Relaxed structures from a DFT study of an N vacancy near the interface of Al2O3 on GaN(0001)

They can include metastable forms and reference structures, such as a clean host or a free molecule. Learned potentials proposed many of the starting structures, and made any amorphous part.

A reaction's end (Al52Ga75H5N74O79, charge +2), relaxed in r2SCAN:
285
Lattice="11.4785 0 0 -0.4415 11.47 0 -0.3313 -0.3754 23.6772" pbc="T T T"
N 7.859 5.497 0.043
N 0.794 10.095 0.037
N 8.737 2.459 0.107
N 2.528 4.002 0.067
N 10.945 4.786 0.107
N 6.539 0.175 0.226
N 0.335 1.691 0.185
N 4.753 6.262 0.165
N 6.963 8.554 0.154
N 3.907 9.371 0.18
N 1.683 7.065 0.275
N 10.038 7.834 0.296
N 9.152 10.892 0.283
Ga 5.16 1.485 0.658
Ga 2.16 2.192 0.68
Ga 10.469 3.008 0.748
Ga 7.352 3.737 0.66
Ga 4.314 4.463 0.73
Ga 1.216 5.219 0.747
Ga 2.546 10.633 0.724
Ga 8.298 0.735 0.838
Ga 9.571 6.001 0.785
Ga 6.561 6.75 0.759
Ga 3.508 7.582 0.77
Ga 0.323 8.377 0.793
Ga 5.674 9.834 0.809
Ga 10.96 11.345 0.782
Ga 8.678 9.092 0.875
N 5.185 1.442 2.659
N 2.111 2.205 2.666
N 10.504 2.975 2.713
N 7.396 3.729 2.672
N 4.305 4.49 2.708
N 1.225 5.256 2.743
N 9.612 6.015 2.749
N 6.53 6.788 2.73
N 2.54 10.624 2.703
N 10.954 11.375 2.736
N 8.289 0.693 2.772
N 3.451 7.568 2.755
N 0.349 8.336 2.776
N 8.725 9.092 2.808
N 5.649 9.857 2.756
Ga 1.679 7.046 3.104
Ga 3.436 0.942 3.326
Ga 0.353 1.701 3.343
Ga 5.644 3.211 3.319
Ga 2.561 3.965 3.338
Ga 7.837 5.494 3.347
Ga 4.776 6.258 3.336
Ga 3.875 9.379 3.35
Ga 6.51 0.19 3.354
Ga 8.724 2.484 3.356
Ga 10.925 4.745 3.366
Ga 10.041 7.797 3.371
Ga 6.954 8.57 3.39
Ga 0.8 10.132 3.384
Ga 9.177 10.889 3.387
N 6.516 0.182 5.308
N 3.426 0.933 5.293
N 0.35 1.698 5.309
N 8.738 2.47 5.317
N 5.64 3.225 5.286
N 2.544 3.99 5.308
N 10.942 4.758 5.33
N 7.85 5.513 5.306
N 4.745 6.283 5.298
N 10.07 7.795 5.331
N 6.961 8.582 5.339
N 3.854 9.356 5.309
N 0.793 10.103 5.336
N 9.187 10.878 5.34
H 1.705 7.059 5.429
Ga 5.19 1.448 5.949
Ga 4.326 4.487 5.938
Ga 11.376 -0.062 5.998
Ga 8.285 0.681 5.962
Ga 2.109 2.173 5.98
Ga 10.489 2.94 5.984
Ga 7.404 3.732 5.954
Ga 9.597 6.017 5.982
Ga 6.548 6.79 5.954
Ga 3.579 7.609 5.998
Ga 8.721 9.103 5.978
Ga 5.65 9.883 5.961
Ga 2.55 10.64 5.987
Ga 1.179 5.065 6.065
Ga 0.207 8.455 6.06
N -0.072 -0.1 7.944
N 8.294 0.664 7.909
N 5.174 1.447 7.89
N 2.095 2.2 7.931
N 10.52 2.951 7.936
N 7.415 3.735 7.898
N 4.313 4.507 7.869
N 9.604 6.017 7.918
N 6.536 6.811 7.889
N 3.416 7.568 7.889
N 0.348 8.307 7.942
N 8.767 9.084 7.918
N 5.628 9.876 7.899
N 2.531 10.628 7.922
N 1.216 5.259 7.958
Ga 5.641 3.225 8.514
Ga 4.777 6.284 8.507
Ga 6.975 8.614 8.527
Ga 6.512 0.202 8.563
Ga 3.428 0.933 8.596
Ga 0.348 1.667 8.645
Ga 8.734 2.445 8.552
Ga 2.59 3.963 8.569
Ga 10.88 4.74 8.609
Ga 7.834 5.52 8.572
Ga 1.676 7.053 8.595
Ga 10.044 7.777 8.613
Ga 3.865 9.377 8.558
Ga 0.796 10.1 8.641
Ga 9.192 10.878 8.59
N 5.632 3.252 10.43
N 4.779 6.321 10.413
N 6.989 8.665 10.448
N 6.486 0.248 10.5
N 3.399 0.923 10.538
N 8.742 2.449 10.48
N 2.601 3.975 10.508
N 7.814 5.532 10.522
N 10.07 7.751 10.545
N 3.852 9.372 10.479
N 9.219 10.884 10.526
N 0.346 1.633 10.626
N 10.877 4.742 10.56
N 1.696 7.027 10.55
N 0.801 10.015 10.582
Ga 1.225 5.214 11.021
Ga 7.394 3.716 11.059
Ga 4.382 4.554 11.084
Ga 6.512 6.869 11.086
Ga 3.491 7.587 11.101
Ga 8.77 9.112 11.109
Ga 5.634 9.924 11.073
Ga 8.278 0.666 11.188
Ga 5.148 1.519 11.178
Ga 2.124 2.207 11.217
Ga 10.474 2.922 11.161
Ga 2.539 10.611 11.222
Ga 9.532 6.018 11.295
Ga 0.337 8.236 11.272
Ga -0.514 11.27 11.317
H 8.31 0.598 12.718
O 1.107 5.038 12.841
O 6.588 7.396 12.839
O 4.781 1.946 12.942
O 7.32 3.363 12.873
O 4.788 4.786 12.911
O 3.886 7.511 12.891
O 9.08 8.964 12.927
O 5.328 10.007 12.878
O 1.834 2.459 13.041
O 10.397 3.01 13.083
O 9.036 6.132 13.136
O -0.246 10.714 13.1
O 2.554 10.832 13.09
O 0.231 7.852 13.158
Al 8.145 7.677 13.68
Al 5.607 3.31 13.751
Al 0.512 3.6 13.802
Al 5.298 8.397 13.818
Al 8.727 2.907 13.898
Al 4.041 6.069 13.922
Al 4.16 10.912 13.949
Al 0.849 6.387 13.952
Al 10.572 9.207 14.089
Al 1.136 11.134 14.323
Al 2.851 2.399 14.519
O 8.661 1.331 14.749
O -0.279 5.234 14.831
O 2.442 6.197 14.759
Al 9.349 5.738 14.92
O 6.968 8.632 14.858
O 5.547 0.482 15.01
O 4.123 3.605 14.986
O 4.253 9.434 14.974
O 5.088 6.867 15.066
O 9.649 7.628 15.101
O 3.062 0.736 15.202
O 0.431 0.778 15.202
O 6.661 2.984 15.223
O 8.98 4.025 15.189
O 0.71 9.608 15.229
O 9.445 10.255 15.226
Al 10.153 0.513 15.383
O 1.371 3.145 15.354
Al 7.034 1.18 15.595
O 7.539 5.956 15.654
Al 7.961 9.653 15.949
Al 6.506 7.328 16.134
Al 7.46 4.233 16.286
Al 4.51 0.85 16.498
Al 2.441 6.511 16.502
Al 0.633 2.003 16.644
Al -0.135 5.103 16.637
O 7.257 11.106 16.567
Al 4.335 3.971 16.718
Al 4.082 9.176 16.665
O 10.328 1.496 16.835
O 0.748 6.571 16.851
O 2.613 8.227 16.854
Al 0.974 9.058 16.885
O 9.745 5.834 16.972
Al 9.615 7.618 17.024
O 7.969 8.282 17.089
O 6.149 1.456 17.209
O 3.807 2.374 17.267
O 5.912 4.539 17.355
O 3.212 5.216 17.418
O 5.333 8.067 17.356
O 10.758 8.909 17.436
O 0.05 3.605 17.52
O 3.983 10.767 17.467
O 8.495 3.835 17.777
Al 9.524 2.46 18.038
Al 7.133 0.374 18.084
O 1.518 1.417 18.134
O 1.551 9.849 18.47
Al 9.056 5.37 18.704
O 8.483 1.185 18.77
Al 3.276 2.316 18.948
O 9.692 7.223 19.016
Al 5.07 7.683 19.065
Al 10.27 9.319 19.11
Al 1.533 -0.022 19.198
Al 5.884 4.64 19.179
O 5.904 10.798 19.259
O -0.63 11.035 19.3
Al 0.308 3.473 19.382
O 2.138 3.68 19.386
Al 2.919 5.329 19.372
O 4.641 6.016 19.43
O 1.656 6.647 19.449
O 3.746 8.817 19.448
O 8.685 10.128 19.381
Al 4.092 10.66 19.361
O 10.551 2.211 19.494
O 10.688 4.958 19.496
O 3.391 0.606 19.607
Al 1.938 8.451 19.648
Al 9.862 0.509 19.683
O 4.803 3.273 19.661
O 7.521 5.214 19.705
Al -0.205 6.677 19.83
O 6.495 8.096 19.946
Al 7.11 9.691 19.868
O 0.106 8.517 20.087
O 1.576 -0.281 21.139
O 6.722 2.071 21.348
O 0.526 3.607 21.32
O 3.029 5.154 21.31
O 3.98 10.631 21.332
O 9.329 0.637 21.42
Al 5.234 2.935 21.527
O 5.799 4.763 21.542
O 2.032 8.643 21.479
O 3.411 2.287 21.562
O 8.946 3.857 21.581
Al 7.591 5.13 21.632
O 10.794 6.333 21.579
O 7.234 9.76 21.644
Al 3.164 0.461 21.659
O 8.017 6.917 21.735
Al 0.469 9.592 21.748
Al 2.233 3.641 21.832
O 4.83 7.642 21.756
O 10.025 9.265 21.76
Al 8.34 2.131 21.888
Al 10.596 4.522 21.876
Al 6.629 8.07 21.881
Al 4.478 5.895 21.965
Al 3.664 9.007 21.987
Al 9.621 7.531 22.137
Al 8.76 10.482 22.134
H -0.019 1.294 22.84
H 6.243 -0.228 22.881
H 1.346 6.721 22.929
N 3.092 0.512 23.649
N 5.261 2.864 23.654

A reaction's end (Al52Ga75H5N74O79, charge +2), relaxed in r2SCAN:
285
Lattice="11.4785 0 0 -0.4415 11.47 0 -0.3313 -0.3754 23.6772" pbc="T T T"
N 7.847 5.496 0.042
N 8.731 2.457 0.109
N 2.52 4.012 0.071
N 10.947 4.79 0.115
N 0.795 10.091 0.066
N 6.536 0.168 0.228
N 0.333 1.698 0.179
N 4.736 6.268 0.185
N 6.96 8.552 0.16
N 3.898 9.358 0.195
N 1.666 7.07 0.292
N 10.044 7.833 0.323
N 9.15 10.893 0.287
Ga 5.164 1.488 0.646
Ga 2.159 2.201 0.674
Ga 10.462 3.015 0.743
Ga 7.344 3.735 0.66
Ga 4.307 4.464 0.738
Ga 2.557 10.639 0.708
Ga 8.293 0.734 0.842
Ga 1.215 5.236 0.786
Ga 9.56 5.989 0.782
Ga 6.549 6.748 0.766
Ga 3.471 7.572 0.819
Ga 0.333 8.373 0.824
Ga 5.666 9.827 0.815
Ga 10.956 11.354 0.761
Ga 8.674 9.09 0.878
N 5.214 1.45 2.65
N 2.112 2.19 2.666
N 10.48 2.985 2.706
N 7.388 3.713 2.669
N 4.304 4.484 2.713
N 9.57 5.962 2.741
N 6.524 6.783 2.735
N 2.596 10.658 2.691
N 10.931 11.422 2.721
N 8.291 0.681 2.776
N 1.224 5.225 2.761
N 3.421 7.556 2.786
N 0.305 8.118 2.805
N 8.718 9.085 2.811
N 5.641 9.851 2.762
Ga 3.493 0.994 3.334
Ga 0.331 1.77 3.35
Ga 5.646 3.217 3.328
Ga 4.77 6.258 3.348
Ga 6.513 0.18 3.364
Ga 8.713 2.477 3.365
Ga 2.561 3.953 3.35
Ga 10.92 4.742 3.379
Ga 7.806 5.467 3.358
Ga 9.931 7.711 3.387
Ga 6.94 8.565 3.401
Ga 3.879 9.352 3.374
Ga 9.166 10.877 3.405
Ga 1.727 6.935 3.461
Ga 0.918 10.557 3.47
H 0.358 8.801 3.555
N 6.512 0.173 5.314
N 3.422 0.935 5.294
N 0.346 1.688 5.309
N 8.738 2.466 5.323
N 5.64 3.219 5.29
N 2.539 3.985 5.314
N 10.938 4.752 5.334
N 7.837 5.509 5.312
N 4.74 6.281 5.305
N 10.067 7.79 5.33
N 6.965 8.578 5.344
N 3.853 9.347 5.321
N 0.793 10.107 5.322
N 9.183 10.873 5.346
Ga 4.32 4.486 5.937
Ga 11.359 -0.069 6.021
Ga 8.28 0.679 5.971
Ga 5.193 1.446 5.959
Ga 2.1 2.189 5.988
Ga 10.495 2.95 5.993
Ga 7.401 3.728 5.964
Ga 1.206 5.193 6.005
Ga 9.592 6.006 5.986
Ga 6.53 6.79 5.962
Ga 3.461 7.568 5.955
Ga 0.311 8.332 5.999
Ga 8.734 9.092 5.988
Ga 5.645 9.867 5.971
Ga 2.571 10.636 6.005
N 8.29 0.661 7.916
N 5.171 1.444 7.895
N 2.091 2.195 7.934
N 10.517 2.946 7.939
N 7.412 3.732 7.906
N 4.312 4.503 7.868
N 1.214 5.265 7.938
N 9.599 6.014 7.919
N 6.534 6.809 7.895
N 3.406 7.563 7.876
N 0.351 8.305 7.914
N 8.764 9.083 7.924
N 5.627 9.874 7.905
N 2.528 10.626 7.926
N -0.077 -0.103 7.951
Ga 5.634 3.224 8.519
Ga 4.767 6.287 8.496
Ga 6.973 8.61 8.532
Ga 3.862 9.362 8.55
Ga 6.508 0.199 8.57
Ga 3.424 0.932 8.599
Ga 0.344 1.665 8.648
Ga 8.732 2.443 8.558
Ga 2.577 3.971 8.552
Ga 10.889 4.74 8.595
Ga 7.831 5.519 8.576
Ga 1.673 7.05 8.593
Ga 10.052 7.777 8.598
Ga 0.79 10.086 8.63
Ga 9.186 10.874 8.599
N 5.627 3.248 10.437
N 4.775 6.32 10.408
N 6.482 0.25 10.507
N 3.396 0.918 10.539
N 8.74 2.447 10.486
N 2.596 3.974 10.496
N 7.809 5.53 10.527
N 10.068 7.75 10.536
N 6.985 8.665 10.453
N 3.849 9.369 10.473
N 9.215 10.883 10.532
N 0.34 1.628 10.625
N 10.875 4.74 10.552
N 1.694 7.026 10.552
N 0.795 10.01 10.575
Ga 1.222 5.211 11.016
Ga 7.39 3.713 11.062
Ga 4.376 4.554 11.077
Ga 6.506 6.868 11.087
Ga 3.488 7.587 11.097
Ga 8.769 9.107 11.108
Ga 5.628 9.924 11.076
Ga 8.275 0.665 11.195
Ga 5.139 1.517 11.184
Ga 2.119 2.206 11.201
Ga 10.473 2.923 11.161
Ga 2.534 10.603 11.219
Ga 9.532 6.018 11.29
Ga 0.333 8.231 11.268
Ga -0.514 11.265 11.319
H 8.307 0.596 12.726
O 1.104 5.031 12.837
O 6.583 7.395 12.843
O 7.318 3.353 12.876
O 4.792 4.784 12.908
O 3.89 7.518 12.888
O 9.079 8.96 12.927
O 5.318 10.021 12.879
O 4.759 1.945 12.955
O 1.838 2.45 13.024
O 10.403 3.009 13.087
O 9.038 6.132 13.136
O -0.247 10.708 13.105
O 2.546 10.818 13.086
O 0.226 7.843 13.152
Al 8.142 7.675 13.679
Al 5.611 3.308 13.754
Al 0.528 3.588 13.797
Al 5.296 8.413 13.817
Al 8.732 2.909 13.901
Al 4.054 6.075 13.911
Al 0.855 6.384 13.945
Al 4.147 10.933 13.959
Al 10.57 9.199 14.091
Al 1.137 11.105 14.33
Al 2.881 2.376 14.482
O 2.453 6.188 14.744
O 8.675 1.335 14.757
O -0.265 5.24 14.842
Al 9.36 5.741 14.919
O 6.966 8.638 14.857
O 5.566 0.485 15.013
O 4.134 3.593 14.985
O 4.258 9.447 14.978
O 5.083 6.873 15.073
O 9.64 7.63 15.104
O 3.096 0.714 15.182
O 0.455 0.756 15.227
O 6.67 2.986 15.225
O 8.978 4.035 15.187
O 0.705 9.57 15.227
O 9.448 10.262 15.228
O 1.4 3.124 15.333
Al 10.172 0.519 15.39
Al 7.048 1.185 15.599
O 7.543 5.965 15.669
Al 7.962 9.66 15.943
Al 6.504 7.337 16.136
Al 7.459 4.241 16.285
Al 4.526 0.854 16.5
Al 2.473 6.524 16.479
Al 0.657 2.025 16.643
Al -0.107 5.155 16.646
O 7.263 11.108 16.574
Al 4.326 3.967 16.714
Al 4.098 9.192 16.668
O 10.344 1.546 16.82
O 0.761 6.662 16.8
O 2.65 8.226 16.855
Al 0.962 8.963 16.873
O 9.762 5.844 16.983
Al 9.596 7.624 17.026
O 7.96 8.296 17.093
O 6.16 1.464 17.215
O 3.809 2.369 17.271
O 5.905 4.537 17.352
O 3.193 5.212 17.409
O 5.343 8.079 17.363
O 10.74 8.907 17.439
O 0.12 3.655 17.516
O 3.996 10.777 17.479
O 8.496 3.845 17.778
Al 9.505 2.458 18.037
Al 7.131 0.369 18.088
O 1.529 1.423 18.142
O 1.539 9.82 18.46
Al 9.055 5.374 18.711
O 8.488 1.176 18.768
Al 3.268 2.31 18.951
O 9.68 7.221 19.03
Al 5.068 7.684 19.067
Al 10.275 9.328 19.108
Al 1.539 -0.038 19.18
Al 5.877 4.64 19.174
O 5.91 10.796 19.271
O -0.628 11.044 19.29
Al 0.313 3.485 19.376
O 2.145 3.682 19.403
Al 2.913 5.334 19.372
O 4.633 6.016 19.415
O 1.639 6.647 19.439
O 8.693 10.129 19.408
Al 4.098 10.655 19.373
O 10.551 2.224 19.478
O 10.684 4.962 19.505
O 3.744 8.816 19.46
O 3.388 0.596 19.615
Al 9.871 0.518 19.688
O 4.804 3.27 19.664
O 7.514 5.212 19.71
Al 1.933 8.449 19.652
Al -0.219 6.682 19.846
Al 7.114 9.684 19.875
O 6.493 8.092 19.954
O 0.096 8.52 20.1
O 1.573 -0.295 21.143
O 0.521 3.605 21.321
O 3.022 5.166 21.315
O 3.977 10.623 21.345
O 9.334 0.644 21.424
O 6.72 2.077 21.35
Al 5.228 2.941 21.525
O 5.787 4.771 21.55
O 2.026 8.631 21.488
O 3.405 2.289 21.563
O 8.944 3.86 21.588
Al 7.583 5.131 21.635
O 10.792 6.335 21.593
Al 3.159 0.46 21.653
O 8.02 6.918 21.747
O 7.233 9.758 21.652
Al 2.228 3.647 21.832
O 4.829 7.639 21.765
O 10.03 9.265 21.788
Al 0.466 9.583 21.755
Al 8.337 2.135 21.892
Al 10.597 4.523 21.884
Al 6.627 8.067 21.887
Al 4.466 5.898 21.989
Al 3.659 8.996 21.998
Al 8.758 10.483 22.133
Al 9.622 7.53 22.16
H -0.018 1.314 22.834
H 6.245 -0.242 22.884
H 1.328 6.726 22.947
N 3.09 0.519 23.645
N 5.255 2.867 23.651

A reaction's end (Al52Ga75H5N74O79, charge +2), relaxed in HSE06:
285
Lattice="11.4785 0 0 -0.4415 11.47 0 -0.3313 -0.3754 23.6772" pbc="T T T"
N 7.859 5.498 0.048
N 0.792 10.095 0.04
N 8.738 2.458 0.114
N 2.529 4.002 0.065
N 10.946 4.786 0.108
N 6.538 0.175 0.232
N 0.335 1.692 0.192
N 4.752 6.264 0.166
N 6.961 8.556 0.157
N 3.906 9.371 0.179
N 1.682 7.066 0.285
N 10.037 7.835 0.295
N 9.153 10.892 0.281
Ga 5.159 1.486 0.66
Ga 2.16 2.192 0.681
Ga 7.351 3.737 0.661
Ga 4.313 4.465 0.73
Ga 1.216 5.217 0.747
Ga 2.546 10.633 0.723
Ga 8.298 0.734 0.84
Ga 10.469 3.009 0.752
Ga 9.572 6.001 0.783
Ga 6.56 6.751 0.758
Ga 3.508 7.585 0.771
Ga 0.32 8.38 0.795
Ga 5.671 9.835 0.81
Ga 10.959 11.346 0.784
Ga 8.678 9.092 0.873
N 5.184 1.443 2.662
N 2.111 2.206 2.668
N 10.503 2.977 2.717
N 7.396 3.73 2.674
N 4.304 4.492 2.708
N 1.225 5.256 2.743
N 9.613 6.017 2.749
N 6.529 6.789 2.731
N 2.539 10.624 2.703
N 10.954 11.376 2.738
N 8.289 0.693 2.773
N 3.45 7.569 2.756
N 0.348 8.337 2.778
N 8.724 9.093 2.806
N 5.647 9.857 2.758
Ga 1.678 7.046 3.091
Ga 3.436 0.942 3.327
Ga 0.353 1.702 3.344
Ga 5.643 3.213 3.319
Ga 2.561 3.966 3.339
Ga 7.838 5.495 3.345
Ga 4.775 6.26 3.336
Ga 6.509 0.191 3.354
Ga 8.723 2.485 3.356
Ga 10.925 4.747 3.367
Ga 10.04 7.798 3.37
Ga 6.954 8.57 3.389
Ga 3.874 9.379 3.35
Ga 0.8 10.133 3.384
Ga 9.177 10.889 3.387
N 6.517 0.184 5.308
N 3.426 0.933 5.294
N 0.351 1.7 5.31
N 8.738 2.471 5.317
N 5.639 3.228 5.286
N 2.544 3.992 5.309
N 10.943 4.761 5.33
N 7.852 5.515 5.304
N 4.746 6.284 5.299
N 10.069 7.798 5.331
N 6.96 8.584 5.338
N 3.854 9.357 5.31
N 0.792 10.105 5.337
N 9.188 10.879 5.341
H 1.7 7.053 5.428
Ga 5.19 1.45 5.948
Ga 4.325 4.489 5.937
Ga 11.376 -0.058 5.998
Ga 8.286 0.683 5.961
Ga 2.11 2.175 5.98
Ga 10.489 2.942 5.982
Ga 7.404 3.734 5.951
Ga 9.599 6.019 5.981
Ga 6.551 6.791 5.952
Ga 3.59 7.613 6.003
Ga 8.72 9.104 5.976
Ga 5.651 9.886 5.959
Ga 2.55 10.641 5.988
Ga 1.178 5.063 6.067
Ga 0.2 8.463 6.064
N -0.071 -0.097 7.944
N 8.295 0.667 7.908
N 5.175 1.449 7.889
N 2.096 2.203 7.931
N 10.522 2.954 7.933
N 7.415 3.739 7.894
N 4.312 4.51 7.868
N 9.606 6.019 7.918
N 6.537 6.812 7.888
N 3.418 7.569 7.89
N 0.348 8.31 7.942
N 8.767 9.086 7.917
N 5.628 9.877 7.897
N 2.532 10.629 7.922
N 1.217 5.261 7.957
Ga 8.735 2.449 8.545
Ga 5.641 3.228 8.51
Ga 4.778 6.285 8.508
Ga 6.976 8.616 8.524
Ga 6.513 0.203 8.559
Ga 3.428 0.936 8.595
Ga 0.348 1.67 8.644
Ga 2.589 3.965 8.571
Ga 10.881 4.742 8.608
Ga 7.836 5.522 8.569
Ga 1.677 7.055 8.593
Ga 10.045 7.779 8.612
Ga 3.866 9.38 8.558
Ga 0.797 10.102 8.642
Ga 9.193 10.88 8.587
N 5.632 3.257 10.425
N 4.782 6.321 10.414
N 6.991 8.669 10.445
N 6.488 0.248 10.496
N 3.398 0.927 10.537
N 8.744 2.457 10.472
N 2.601 3.979 10.509
N 7.815 5.535 10.519
N 1.699 7.029 10.549
N 10.072 7.753 10.543
N 3.853 9.374 10.479
N 9.222 10.885 10.524
N 0.346 1.636 10.626
N 10.877 4.745 10.558
N 0.804 10.016 10.583
Ga 1.224 5.217 11.023
Ga 7.393 3.718 11.057
Ga 4.383 4.554 11.086
Ga 6.515 6.873 11.083
Ga 3.494 7.589 11.097
Ga 8.773 9.113 11.107
Ga 5.635 9.925 11.071
Ga 8.282 0.674 11.174
Ga 5.151 1.522 11.17
Ga 2.124 2.212 11.219
Ga 10.473 2.926 11.16
Ga 2.541 10.615 11.223
Ga 9.531 6.022 11.292
Ga 0.339 8.236 11.272
Ga -0.51 11.271 11.313
H 8.322 0.628 12.71
O 1.096 5.04 12.842
O 6.597 7.402 12.835
O 4.795 1.942 12.93
O 7.317 3.367 12.87
O 4.775 4.78 12.919
O 3.894 7.51 12.885
O 9.088 8.964 12.925
O 5.327 10.003 12.876
O 1.836 2.468 13.045
O 10.392 3.013 13.081
O 9.038 6.139 13.135
O -0.238 10.714 13.099
O 2.557 10.834 13.094
O 0.235 7.851 13.159
Al 8.153 7.681 13.678
Al 5.602 3.301 13.75
Al 0.506 3.601 13.801
Al 5.306 8.394 13.815
Al 8.717 2.907 13.898
Al 4.045 6.076 13.919
Al 4.163 10.902 13.948
Al 0.846 6.385 13.956
Al 10.577 9.211 14.085
Al 1.135 11.133 14.328
Al 2.836 2.398 14.533
O 8.661 1.331 14.748
O -0.283 5.233 14.83
O 2.446 6.197 14.755
Al 9.343 5.741 14.921
O 6.975 8.631 14.854
O 5.538 0.481 15.006
O 4.123 3.585 14.996
O 4.261 9.43 14.975
O 5.095 6.873 15.059
O 9.643 7.627 15.103
O 3.053 0.738 15.21
O 0.429 0.776 15.204
O 6.666 2.981 15.218
O 8.974 4.029 15.184
O 0.706 9.608 15.233
O 9.45 10.257 15.221
Al 10.152 0.514 15.382
O 1.356 3.143 15.356
Al 7.03 1.175 15.587
O 7.537 5.955 15.666
Al 7.97 9.648 15.941
Al 6.51 7.333 16.129
Al 7.462 4.231 16.287
Al 4.509 0.844 16.496
Al 2.441 6.503 16.501
Al 0.628 1.998 16.648
Al -0.139 5.096 16.634
O 7.261 11.101 16.553
Al 4.338 3.958 16.725
Al 4.082 9.168 16.663
O 10.329 1.494 16.833
O 0.751 6.558 16.844
O 2.609 8.221 16.849
Al 0.971 9.05 16.884
O 9.745 5.83 16.971
Al 9.611 7.611 17.025
O 7.97 8.286 17.086
O 6.151 1.443 17.2
O 3.81 2.364 17.279
O 5.913 4.524 17.361
O 3.217 5.211 17.418
O 5.332 8.061 17.356
O 10.758 8.898 17.44
O 0.043 3.601 17.523
O 3.982 10.76 17.465
O 8.5 3.832 17.776
Al 9.528 2.457 18.036
Al 7.138 0.362 18.071
O 1.511 1.419 18.144
O 1.544 9.843 18.469
Al 9.059 5.361 18.705
O 8.488 1.174 18.758
Al 3.276 2.315 18.959
O 9.692 7.21 19.013
Al 5.067 7.684 19.067
Al 10.276 9.321 19.111
Al 1.532 -0.026 19.199
Al 5.883 4.638 19.182
O 5.906 10.793 19.251
O -0.632 11.034 19.304
Al 0.307 3.467 19.382
O 2.137 3.679 19.391
Al 2.921 5.327 19.372
O 4.642 6.016 19.429
O 1.654 6.646 19.45
O 3.741 8.816 19.447
O 8.689 10.122 19.394
Al 4.09 10.656 19.356
O 10.546 2.209 19.495
O 10.689 4.952 19.5
O 3.387 0.6 19.605
Al 1.933 8.448 19.648
Al 9.859 0.508 19.684
O 4.801 3.276 19.669
O 7.522 5.205 19.708
Al -0.208 6.672 19.828
Al 7.11 9.692 19.873
O 6.487 8.102 19.951
O 0.102 8.512 20.09
O 1.577 -0.285 21.138
O 0.527 3.608 21.32
O 3.034 5.151 21.31
O 3.977 10.628 21.328
O 9.321 0.637 21.419
O 6.723 2.085 21.358
Al 5.233 2.942 21.533
O 5.8 4.767 21.546
O 2.029 8.643 21.477
O 3.411 2.283 21.559
O 8.946 3.858 21.59
Al 7.591 5.128 21.634
O 10.787 6.33 21.577
O 7.235 9.758 21.646
Al 3.163 0.456 21.658
O 8.013 6.916 21.737
Al 0.469 9.592 21.749
Al 2.235 3.639 21.827
O 4.827 7.642 21.759
O 10.028 9.263 21.765
Al 8.338 2.134 21.897
Al 10.596 4.521 21.874
Al 6.627 8.07 21.883
Al 4.479 5.895 21.966
Al 3.66 9.007 21.983
Al 9.618 7.529 22.136
Al 8.761 10.479 22.13
H -0.02 1.297 22.85
H 6.243 -0.23 22.889
H 1.343 6.722 22.941
N 3.091 0.513 23.651
N 5.259 2.865 23.661
